Relaxed structures from a DFT study of Sn on Ge's site at the coherent twin boundary on (111) in Ge (Fd-3m)

They can include metastable forms, forms that only their symmetry keeps from distorting, and reference structures, such as a clean host or a free molecule. Many lattices were held, and may come from another functional. Learned potentials proposed many of the starting structures, and made any amorphous part.

A periodic cell with the fault and a point defect at one site (239 Ge and 1 Sn atoms), relaxed in r2SCAN:
240
Lattice="12.0491 -6.9566 0 0 13.9131 0 0 0 32.8123" pbc="T T T"
Ge 6.03 -3.48 2.449
Sn 0.001 0.002 2.447
Ge 8.033 0.001 2.447
Ge 6.02 3.476 2.449
Ge 0.001 6.963 2.449
Ge 4.017 6.958 2.447
Ge 10.027 -3.445 2.451
Ge 4.053 -0.003 2.451
Ge 2.023 3.512 2.451
Ge 10.02 3.451 2.451
Ge 7.998 6.953 2.451
Ge 2.03 10.407 2.451
Ge 8.037 -4.639 3.27
Ge 2.116 -1.219 3.31
Ge 6.048 -1.165 3.269
Ge 10.037 -1.136 3.268
Ge 4.014 2.318 3.27
Ge 8.017 2.304 3.269
Ge 0.001 2.443 3.311
Ge 9.936 5.737 3.31
Ge 2.015 5.821 3.269
Ge 6.004 5.792 3.269
Ge 0.001 9.281 3.27
Ge 4.034 9.261 3.269
Ge 8.03 -4.635 5.726
Ge 6.027 -1.16 5.727
Ge 10.042 -1.155 5.727
Ge 4.018 2.322 5.726
Ge 8.03 2.32 5.727
Ge 2.007 5.802 5.727
Ge 6.022 5.797 5.727
Ge 0 9.275 5.726
Ge 4.019 9.276 5.727
Ge 2.029 -1.17 5.752
Ge 0 2.345 5.752
Ge 10.019 5.786 5.751
Ge 10.04 -5.794 6.544
Ge 8.036 -2.315 6.55
Ge 2.011 1.162 6.545
Ge 6.026 1.159 6.55
Ge 4.015 4.641 6.55
Ge 2.012 8.12 6.55
Ge 6.025 8.115 6.55
Ge 0.001 11.594 6.545
Ge 4.032 -2.325 6.572
Ge 10.039 1.163 6.55
Ge 8.019 4.632 6.572
Ge 0.001 4.657 6.571
Ge 10.041 -5.794 9.025
Ge 4.026 -2.321 9.044
Ge 8.035 -2.316 9.029
Ge 2.009 1.162 9.025
Ge 6.024 1.161 9.029
Ge 10.041 1.164 9.029
Ge 4.015 4.641 9.029
Ge 8.025 4.636 9.044
Ge 0.001 4.65 9.043
Ge 2.01 8.12 9.029
Ge 6.026 8.117 9.029
Ge 0.001 11.596 9.025
Ge 8.034 -4.636 9.85
Ge 2.01 -1.158 9.848
Ge 0 2.323 9.847
Ge 4.015 2.321 9.85
Ge 10.039 5.798 9.847
Ge 0 9.278 9.85
Ge 6.029 -1.156 9.857
Ge 10.038 -1.153 9.856
Ge 8.031 2.317 9.857
Ge 2.011 5.803 9.856
Ge 6.02 5.8 9.857
Ge 4.018 9.273 9.857
Ge 8.035 -4.635 12.305
Ge 2.009 -1.156 12.303
Ge 6.028 -1.155 12.31
Ge 10.04 -1.155 12.31
Ge 0.001 2.322 12.303
Ge 4.017 2.322 12.305
Ge 8.034 2.319 12.31
Ge 2.012 5.802 12.31
Ge 6.024 5.801 12.31
Ge 10.042 5.8 12.303
Ge 0.001 9.279 12.305
Ge 4.018 9.276 12.31
Ge 6.026 -3.476 13.123
Ge 10.042 -3.476 13.122
Ge 0.001 0.003 13.121
Ge 4.017 0.002 13.122
Ge 8.033 0.003 13.13
Ge 2.008 3.481 13.122
Ge 6.024 3.48 13.123
Ge 10.042 3.481 13.122
Ge 0.001 6.96 13.123
Ge 4.017 6.959 13.13
Ge 8.034 6.959 13.122
Ge 2.009 10.438 13.122
Ge 6.026 -3.477 15.58
Ge 10.042 -3.477 15.58
Ge 0.001 0.002 15.579
Ge 4.017 0.002 15.58
Ge 8.034 0.002 15.585
Ge 2.009 3.48 15.58
Ge 6.025 3.48 15.58
Ge 10.042 3.48 15.58
Ge 0.001 6.959 15.58
Ge 4.017 6.958 15.585
Ge 8.034 6.958 15.58
Ge 2.009 10.437 15.58
Ge 10.042 -5.796 16.397
Ge 4.017 -2.317 16.397
Ge 8.033 -2.318 16.398
Ge 2.008 1.161 16.397
Ge 6.024 1.161 16.398
Ge 10.042 1.162 16.398
Ge 0 4.639 16.397
Ge 4.016 4.638 16.398
Ge 8.033 4.639 16.397
Ge 2.008 8.118 16.398
Ge 6.026 8.118 16.398
Ge 0 11.596 16.397
Ge 10.042 -5.797 18.855
Ge 4.017 -2.319 18.855
Ge 8.033 -2.32 18.855
Ge 2.009 1.159 18.855
Ge 6.024 1.16 18.855
Ge 10.042 1.16 18.855
Ge 0.001 4.637 18.855
Ge 4.017 4.637 18.855
Ge 8.034 4.638 18.854
Ge 2.008 8.116 18.855
Ge 6.026 8.116 18.855
Ge 0.001 11.594 18.855
Ge 8.033 -4.638 19.672
Ge 2.008 -1.16 19.672
Ge 6.025 -1.159 19.67
Ge 10.04 -1.16 19.67
Ge 0 2.318 19.672
Ge 4.016 2.318 19.672
Ge 8.033 2.318 19.67
Ge 2.009 5.797 19.67
Ge 6.024 5.797 19.67
Ge 10.041 5.797 19.672
Ge 0 9.275 19.672
Ge 4.016 9.275 19.67
Ge 8.033 -4.639 22.127
Ge 2.009 -1.161 22.126
Ge 6.025 -1.16 22.124
Ge 10.041 -1.162 22.124
Ge 0.001 2.317 22.126
Ge 4.017 2.317 22.127
Ge 8.035 2.317 22.124
Ge 2.01 5.795 22.124
Ge 6.025 5.796 22.124
Ge 10.042 5.796 22.127
Ge 0.001 9.274 22.127
Ge 4.016 9.273 22.124
Ge 10.041 -3.48 22.946
Ge 4.017 -0.002 22.946
Ge 8.033 -0.002 22.947
Ge 2.008 3.477 22.946
Ge 6.027 3.477 22.943
Ge 10.04 3.476 22.947
Ge 0 6.952 22.943
Ge 4.016 6.954 22.947
Ge 8.032 6.954 22.946
Ge 2.008 10.432 22.947
Ge 6.022 10.434 22.943
Ge 0 13.911 22.949
Ge 10.04 -3.481 25.424
Ge 4.017 -0.002 25.424
Ge 8.032 -0.003 25.425
Ge 2.008 3.476 25.424
Ge 6.029 3.478 25.419
Ge 10.041 3.474 25.424
Ge 0 6.949 25.42
Ge 4.016 6.953 25.425
Ge 8.032 6.954 25.424
Ge 2.008 10.431 25.424
Ge 6.02 10.434 25.42
Ge 0 13.91 25.427
Ge 6.025 -1.161 26.247
Ge 10.041 -1.162 26.247
Ge 0.001 2.318 26.246
Ge 4.023 2.32 26.236
Ge 8.034 2.316 26.247
Ge 2.009 5.794 26.247
Ge 6.026 5.795 26.247
Ge 10.04 5.794 26.246
Ge 0.001 9.266 26.237
Ge 4.016 9.273 26.247
Ge 8.028 9.276 26.236
Ge 2.01 12.75 26.246
Ge 6.024 -1.161 28.703
Ge 10.04 -1.163 28.703
Ge -0.001 2.318 28.701
Ge 4.026 2.322 28.687
Ge 8.033 2.316 28.703
Ge 2.009 5.794 28.703
Ge 6.024 5.796 28.703
Ge 10.039 5.794 28.701
Ge 0 9.261 28.687
Ge 4.015 9.272 28.703
Ge 8.022 9.279 28.687
Ge 2.009 12.751 28.7
Ge 8.032 -2.321 29.52
Ge 2.022 1.165 29.498
Ge 6.025 1.158 29.52
Ge 10.042 1.156 29.52
Ge 0 4.636 29.521
Ge 4.018 4.636 29.52
Ge 8.033 4.635 29.521
Ge 2.008 8.113 29.52
Ge 6.024 8.115 29.52
Ge 10.027 8.122 29.498
Ge 0 11.576 29.498
Ge 4.017 11.592 29.521
Ge 10.024 -5.788 31.948
Ge 2.025 1.168 31.948
Ge 0 11.574 31.949
Ge 4.019 -2.321 31.98
Ge 8.034 -2.32 31.98
Ge 6.023 1.158 31.98
Ge 10.04 1.16 31.98
Ge 0 4.641 31.98
Ge 4.015 4.636 31.98
Ge 8.03 4.635 31.98
Ge 2.009 8.117 31.98
Ge 6.026 8.114 31.98
Ge 0.001 0 32.667
Ge 6.028 -3.48 32.802
Ge 10.044 -3.477 32.801
Ge 4.017 -0.003 32.801
Ge 8.033 0 32.799
Ge 2.006 3.479 32.801
Ge 6.022 3.476 32.802
Ge 10.039 3.48 32.801
Ge 0.001 6.96 32.802
Ge 4.017 6.956 32.799
Ge 8.034 6.953 32.801
Ge 2.011 10.436 32.801

A periodic cell with the fault and a point defect at one site (239 Ge and 1 Sn atoms), relaxed in r2SCAN:
240
Lattice="12.0491 -6.9566 0 0 13.9131 0 0 0 32.8123" pbc="T T T"
Ge 6.021 -3.477 2.449
Ge 6.026 3.48 2.449
Ge -0.001 6.954 2.449
Ge 10.038 -3.48 2.45
Ge 4.016 0.003 2.45
Ge 8.032 0 2.451
Ge 2.01 3.477 2.45
Ge 10.043 3.477 2.45
Ge 4.016 6.957 2.451
Ge 8.032 6.96 2.45
Ge 2.005 10.434 2.45
Ge -0.001 0 2.583
Ge 8.03 -4.636 3.27
Ge 2.025 -1.169 3.301
Ge 6.024 -1.158 3.27
Ge 10.041 -1.16 3.27
Ge 0 2.339 3.301
Ge 4.019 2.321 3.27
Ge 8.034 2.32 3.27
Ge 2.008 5.796 3.27
Ge 6.026 5.798 3.27
Ge 10.024 5.788 3.301
Ge 0 9.272 3.27
Ge 4.015 9.277 3.27
Ge 8.031 -4.638 5.727
Ge 12.048 -4.622 5.748
Ge 2.021 -1.167 5.748
Ge 6.024 -1.161 5.727
Ge 10.04 -1.158 5.727
Ge 4.016 2.319 5.727
Ge 8.03 2.319 5.727
Ge 2.006 5.798 5.727
Ge 6.023 5.796 5.727
Ge 10.025 5.789 5.748
Ge -0.001 9.275 5.727
Ge 4.016 9.275 5.727
Ge 8.034 -2.318 6.548
Ge 6.024 1.158 6.548
Ge 10.039 1.161 6.548
Ge 4.015 4.639 6.548
Ge 2.009 8.117 6.548
Ge 6.024 8.115 6.548
Ge 10.04 -5.796 6.551
Ge 4.026 -2.324 6.564
Ge 2.009 1.16 6.551
Ge 0 4.65 6.564
Ge 8.022 4.632 6.564
Ge 0 11.594 6.551
Ge 10.04 -5.796 9.029
Ge 4.021 -2.321 9.038
Ge 8.033 -2.318 9.027
Ge 2.009 1.161 9.029
Ge 6.024 1.159 9.027
Ge 10.04 1.161 9.027
Ge 0 4.644 9.038
Ge 4.015 4.638 9.027
Ge 8.028 4.635 9.038
Ge 2.008 8.117 9.027
Ge 6.025 8.116 9.027
Ge 0 11.594 9.029
Ge 8.031 -4.637 9.85
Ge 2.008 -1.16 9.849
Ge -0.001 2.32 9.849
Ge 4.016 2.319 9.85
Ge 10.039 5.797 9.849
Ge -0.001 9.275 9.85
Ge 6.026 -1.159 9.853
Ge 10.038 -1.157 9.853
Ge 8.031 2.316 9.853
Ge 2.009 5.799 9.853
Ge 6.02 5.798 9.853
Ge 4.016 9.273 9.853
Ge 8.033 -4.637 12.305
Ge 2.009 -1.159 12.304
Ge 6.027 -1.158 12.307
Ge 10.04 -1.158 12.307
Ge 0.001 2.32 12.304
Ge 4.017 2.32 12.305
Ge 8.034 2.318 12.307
Ge 2.01 5.799 12.307
Ge 6.024 5.799 12.307
Ge 10.042 5.798 12.304
Ge 0.001 9.276 12.304
Ge 4.017 9.274 12.307
Ge 6.024 -3.478 13.121
Ge 10.041 -3.478 13.121
Ge 0 0 13.121
Ge 4.016 0 13.121
Ge 8.033 0 13.126
Ge 2.008 3.478 13.121
Ge 6.025 3.479 13.121
Ge 10.041 3.479 13.121
Ge 0 6.956 13.121
Ge 4.016 6.957 13.126
Ge 8.033 6.957 13.121
Ge 2.008 10.435 13.121
Ge 6.025 -3.478 15.578
Ge 10.042 -3.478 15.579
Ge 0.001 0 15.578
Ge 4.017 0.001 15.579
Ge 8.034 0 15.582
Ge 2.009 3.478 15.579
Ge 6.026 3.479 15.578
Ge 10.042 3.479 15.579
Ge 0.001 6.957 15.578
Ge 4.017 6.957 15.582
Ge 8.034 6.957 15.579
Ge 2.009 10.435 15.579
Ge 10.041 -5.797 16.396
Ge 4.016 -2.319 16.396
Ge 8.033 -2.319 16.396
Ge 2.008 1.159 16.396
Ge 6.024 1.16 16.396
Ge 10.042 1.16 16.396
Ge 0 4.637 16.396
Ge 4.017 4.637 16.396
Ge 8.033 4.638 16.396
Ge 2.008 8.116 16.396
Ge 6.025 8.116 16.396
Ge 0 11.594 16.396
Ge 10.042 -5.797 18.854
Ge 4.017 -2.318 18.853
Ge 8.033 -2.319 18.853
Ge 2.009 1.16 18.854
Ge 6.025 1.16 18.853
Ge 10.043 1.159 18.853
Ge 0.001 4.637 18.854
Ge 4.018 4.637 18.853
Ge 8.034 4.638 18.853
Ge 2.008 8.116 18.853
Ge 6.026 8.117 18.853
Ge 0.001 11.594 18.854
Ge 8.033 -4.638 19.671
Ge 2.008 -1.16 19.671
Ge 6.025 -1.159 19.669
Ge 10.04 -1.16 19.669
Ge 0 2.318 19.67
Ge 4.016 2.319 19.671
Ge 8.034 2.318 19.668
Ge 2.009 5.796 19.669
Ge 6.025 5.798 19.668
Ge 10.041 5.797 19.67
Ge 0 9.275 19.671
Ge 4.016 9.275 19.668
Ge 8.034 -4.637 22.126
Ge 2.009 -1.159 22.125
Ge 6.026 -1.157 22.123
Ge 10.041 -1.16 22.123
Ge 0.002 2.319 22.125
Ge 4.019 2.319 22.126
Ge 8.036 2.318 22.123
Ge 2.011 5.796 22.123
Ge 6.027 5.799 22.123
Ge 10.043 5.797 22.125
Ge 0.002 9.275 22.126
Ge 4.016 9.275 22.123
Ge 6.022 -3.477 22.94
Ge 10.042 -3.479 22.946
Ge 0.001 0 22.948
Ge 4.017 -0.001 22.946
Ge 8.033 0 22.946
Ge 2.009 3.478 22.946
Ge 6.029 3.48 22.94
Ge 10.042 3.478 22.946
Ge 0.001 6.952 22.941
Ge 4.017 6.956 22.946
Ge 8.034 6.956 22.946
Ge 2.009 10.435 22.946
Ge 6.018 -3.475 25.416
Ge 10.041 -3.479 25.424
Ge 0.001 -0.001 25.427
Ge 4.017 0 25.424
Ge 8.033 -0.001 25.425
Ge 2.01 3.477 25.424
Ge 6.032 3.482 25.416
Ge 10.042 3.477 25.424
Ge 0.001 6.948 25.416
Ge 4.017 6.956 25.425
Ge 8.033 6.957 25.424
Ge 2.008 10.434 25.424
Ge 8.025 -4.632 26.232
Ge 2.01 -1.16 26.249
Ge 6.025 -1.158 26.246
Ge 10.042 -1.161 26.246
Ge 0.002 2.319 26.249
Ge 4.027 2.324 26.232
Ge 8.036 2.319 26.246
Ge 2.01 5.796 26.246
Ge 6.027 5.798 26.246
Ge 10.042 5.797 26.248
Ge 0.001 9.265 26.232
Ge 4.016 9.276 26.246
Ge 8.018 -4.63 28.681
Ge 2.01 -1.161 28.705
Ge 6.024 -1.158 28.702
Ge 10.039 -1.162 28.702
Ge 0 2.32 28.705
Ge 4.031 2.327 28.68
Ge 8.035 2.317 28.702
Ge 2.01 5.795 28.702
Ge 6.025 5.799 28.702
Ge 10.039 5.795 28.705
Ge 0 9.258 28.68
Ge 4.014 9.274 28.702
Ge 10.02 -5.785 29.494
Ge 4.019 -2.32 29.521
Ge 8.031 -2.318 29.52
Ge 2.03 1.171 29.494
Ge 6.027 1.161 29.52
Ge 10.042 1.156 29.52
Ge 0.001 4.639 29.521
Ge 4.02 4.638 29.52
Ge 8.032 4.636 29.521
Ge 2.008 8.113 29.521
Ge 6.023 8.117 29.52
Ge 0 11.569 29.494
Ge 9.934 -5.736 31.938
Ge 2.114 1.22 31.938
Ge 0 11.471 31.938
Ge 4.013 -2.317 31.98
Ge 8.016 -2.304 31.981
Ge 10.035 1.137 31.981
Ge 6.046 1.165 31.981
Ge 0 4.634 31.981
Ge 8.036 4.639 31.98
Ge 4.032 4.653 31.981
Ge 2.013 8.094 31.981
Ge 6.002 8.122 31.981
Ge 6.02 -3.476 32.801
Ge 10.02 -3.45 32.8
Sn 0 0 32.803
Ge 4.052 0.004 32.8
Ge 8.033 0 32.804
Ge 10.027 3.446 32.8
Ge 2.03 3.506 32.8
Ge 6.03 3.481 32.801
Ge 0 6.951 32.801
Ge 4.017 6.957 32.804
Ge 7.998 6.961 32.8
Ge 2.022 10.403 32.8
